Relaxed structures from a DFT study of CH3 adsorbed on Si-terminated CoSi2(111) precovered with 16.1 Si per nm²

They can include metastable forms and reference structures, such as a clean host or a free molecule. Learned potentials proposed many of the starting structures, and made any amorphous part.

A slab (CCo36H3Si90), relaxed in rev-vdW-DF2 with the first 54 atoms held:
130
Lattice="11.3475 0 0 -5.6737 9.8272 0 0 0 27.5" pbc="T T F"
Si 0 2.184 6
Si 3.783 2.184 6
Si 7.565 2.184 6
Si -1.891 5.46 6
Si 1.891 5.46 6
Si 5.674 5.46 6
Si -3.782 8.735 6
Si 0 8.735 6
Si 3.783 8.735 6
Co 1.891 1.092 6.772
Co 5.674 1.092 6.772
Co 9.456 1.092 6.772
Co 0 4.368 6.772
Co 3.783 4.368 6.772
Co 7.565 4.368 6.772
Co -1.891 7.643 6.772
Co 1.891 7.643 6.772
Co 5.674 7.643 6.772
Si 0 0 7.544
Si 3.783 0 7.544
Si 7.565 0 7.544
Si -1.891 3.276 7.544
Si 1.891 3.276 7.544
Si 5.674 3.276 7.544
Si -3.783 6.552 7.544
Si 0 6.552 7.544
Si 3.783 6.552 7.544
Si 1.891 1.092 9.088
Si 5.674 1.092 9.088
Si 9.456 1.092 9.088
Si 0 4.368 9.088
Si 3.783 4.368 9.088
Si 7.565 4.368 9.088
Si -1.891 7.643 9.088
Si 1.891 7.643 9.088
Si 5.674 7.643 9.088
Co 0 0 9.861
Co 3.783 0 9.861
Co 7.565 0 9.861
Co -1.891 3.276 9.861
Co 1.891 3.276 9.861
Co 5.674 3.276 9.861
Co -3.783 6.552 9.861
Co 0 6.552 9.861
Co 3.783 6.552 9.861
Si 0 2.184 10.633
Si 3.783 2.184 10.633
Si 7.565 2.184 10.633
Si -1.891 5.46 10.633
Si 1.891 5.46 10.633
Si 5.674 5.46 10.633
Si -3.782 8.735 10.633
Si 0 8.735 10.633
Si 3.783 8.735 10.633
Si -1.86 3.258 12.181
Si 1.924 3.255 12.184
Si 5.706 3.256 12.184
Si -3.749 6.534 12.184
Si 0.031 6.534 12.183
Si 3.816 6.532 12.187
Si -5.64 9.809 12.184
Si -1.86 9.809 12.187
Si 1.922 9.809 12.183
Co 0.029 2.167 12.947
Co 7.592 2.167 12.948
Co -1.863 5.444 12.948
Co 1.92 5.443 12.941
Co 5.702 5.443 12.943
Co 3.811 8.719 12.941
Co 3.81 2.169 12.952
Co -3.756 8.719 12.952
Co 0.027 8.72 12.951
Si 1.913 1.079 13.716
Si 5.696 1.079 13.715
Si 9.479 1.084 13.705
Si 0.018 4.352 13.705
Si 3.805 4.351 13.711
Si 7.592 4.352 13.705
Si -1.869 7.63 13.715
Si 1.909 7.633 13.709
Si 5.699 7.632 13.711
Si 0.024 2.17 15.248
Si 7.588 2.17 15.249
Si -1.868 5.446 15.249
Si 1.89 5.43 15.228
Si 5.722 5.431 15.23
Si 3.808 8.751 15.228
Si 3.806 2.169 15.254
Si -3.758 8.723 15.254
Si 0.021 8.723 15.254
Co 1.911 1.08 16.06
Co 5.697 1.081 16.059
Co 9.479 1.08 16.053
Co 0.022 4.354 16.053
Co 3.805 4.362 16.068
Co 7.588 4.354 16.053
Co -1.87 7.629 16.059
Co 1.918 7.628 16.062
Co 5.69 7.627 16.068
Si 3.8 6.541 16.54
Si -1.871 3.264 16.777
Si 1.908 3.265 16.786
Si 5.696 3.265 16.786
Si -3.763 6.537 16.786
Si 0.019 6.538 16.784
Si -5.656 9.818 16.786
Si -1.872 9.816 16.785
Si 1.913 9.817 16.784
Si 1.916 1.077 18.385
Si 5.696 1.076 18.384
Si 9.48 1.083 18.375
Si 3.806 4.349 18.391
Si 0.019 4.351 18.375
Si 7.593 4.351 18.376
Si -1.867 7.632 18.384
Si 1.918 7.628 18.385
Si 5.701 7.632 18.391
Si -1.867 3.262 19.421
Si 1.907 3.256 19.417
Si 5.705 3.254 19.416
Si -3.748 6.535 19.416
Si 0.017 6.533 19.412
Si 3.809 6.535 19.364
Si -5.649 9.823 19.416
Si -1.868 9.813 19.425
Si 1.915 9.822 19.413
C 3.804 6.54 21.253
H 2.894 6.048 21.626
H 4.685 6.001 21.631
H 3.831 7.575 21.625

A slab (CCo36H3Si90), relaxed in rev-vdW-DF2 with the first 54 atoms held:
130
Lattice="11.3475 0 0 -5.6737 9.8272 0 0 0 27.5" pbc="T T F"
Si 0 2.184 6
Si 3.783 2.184 6
Si 7.565 2.184 6
Si -1.891 5.46 6
Si 1.891 5.46 6
Si 5.674 5.46 6
Si -3.782 8.735 6
Si 0 8.735 6
Si 3.783 8.735 6
Co 1.891 1.092 6.772
Co 5.674 1.092 6.772
Co 9.456 1.092 6.772
Co 0 4.368 6.772
Co 3.783 4.368 6.772
Co 7.565 4.368 6.772
Co -1.891 7.643 6.772
Co 1.891 7.643 6.772
Co 5.674 7.643 6.772
Si 0 0 7.544
Si 3.783 0 7.544
Si 7.565 0 7.544
Si -1.891 3.276 7.544
Si 1.891 3.276 7.544
Si 5.674 3.276 7.544
Si -3.783 6.552 7.544
Si 0 6.552 7.544
Si 3.783 6.552 7.544
Si 1.891 1.092 9.088
Si 5.674 1.092 9.088
Si 9.456 1.092 9.088
Si 0 4.368 9.088
Si 3.783 4.368 9.088
Si 7.565 4.368 9.088
Si -1.891 7.643 9.088
Si 1.891 7.643 9.088
Si 5.674 7.643 9.088
Co 0 0 9.861
Co 3.783 0 9.861
Co 7.565 0 9.861
Co -1.891 3.276 9.861
Co 1.891 3.276 9.861
Co 5.674 3.276 9.861
Co -3.783 6.552 9.861
Co 0 6.552 9.861
Co 3.783 6.552 9.861
Si 0 2.184 10.633
Si 3.783 2.184 10.633
Si 7.565 2.184 10.633
Si -1.891 5.46 10.633
Si 1.891 5.46 10.633
Si 5.674 5.46 10.633
Si -3.782 8.735 10.633
Si 0 8.735 10.633
Si 3.783 8.735 10.633
Si -1.857 3.258 12.184
Si 1.923 3.258 12.187
Si 5.704 3.258 12.183
Si -3.751 6.533 12.181
Si 0.032 6.531 12.184
Si 3.815 6.531 12.184
Si -5.64 9.809 12.184
Si -1.861 9.81 12.183
Si 1.925 9.808 12.187
Co 7.593 2.168 12.942
Co -1.863 5.443 12.947
Co 5.701 5.443 12.948
Co -3.754 8.72 12.948
Co 0.028 8.719 12.942
Co 3.811 8.719 12.943
Co 0.027 2.168 12.952
Co 3.81 2.168 12.951
Co 1.919 5.444 12.952
Si 1.913 1.079 13.715
Si 5.691 1.082 13.709
Si 9.482 1.081 13.711
Si 0.022 4.355 13.716
Si 3.805 4.355 13.715
Si 7.587 4.36 13.705
Si -1.873 7.628 13.705
Si 1.913 7.627 13.711
Si 5.701 7.628 13.706
Si 7.59 2.2 15.228
Si -1.868 5.446 15.249
Si 5.697 5.446 15.249
Si -3.759 8.722 15.249
Si -0.001 8.706 15.228
Si 3.831 8.707 15.231
Si 0.024 2.171 15.254
Si 3.804 2.171 15.254
Si 1.915 5.445 15.255
Co 1.912 1.078 16.06
Co 5.701 1.077 16.062
Co 9.472 1.076 16.068
Co 0.02 4.356 16.06
Co 3.806 4.356 16.06
Co 7.587 4.356 16.054
Co -1.869 7.63 16.054
Co 1.913 7.638 16.068
Co 5.697 7.63 16.054
Si 1.909 9.817 16.541
Si -1.873 3.266 16.786
Si 1.91 3.265 16.785
Si 5.695 3.265 16.784
Si -3.762 6.54 16.778
Si 0.017 6.541 16.786
Si 3.804 6.541 16.787
Si -5.654 9.813 16.787
Si -1.872 9.814 16.784
Si 1.916 1.081 18.384
Si 5.7 1.077 18.385
Si 9.484 1.081 18.391
Si 0.025 4.353 18.385
Si 3.805 4.352 18.384
Si 7.589 4.359 18.376
Si -1.872 7.627 18.376
Si 1.914 7.625 18.391
Si 5.702 7.627 18.376
Si -1.867 3.272 19.417
Si 1.915 3.262 19.426
Si 5.698 3.27 19.413
Si -3.759 6.538 19.421
Si 0.015 6.532 19.417
Si 3.814 6.53 19.416
Si -5.639 9.81 19.417
Si -1.875 9.809 19.413
Si 1.918 9.812 19.365
C 1.91 9.816 21.254
H 7.59 1.023 21.626
H 1.009 9.305 21.624
H 2.8 9.292 21.633
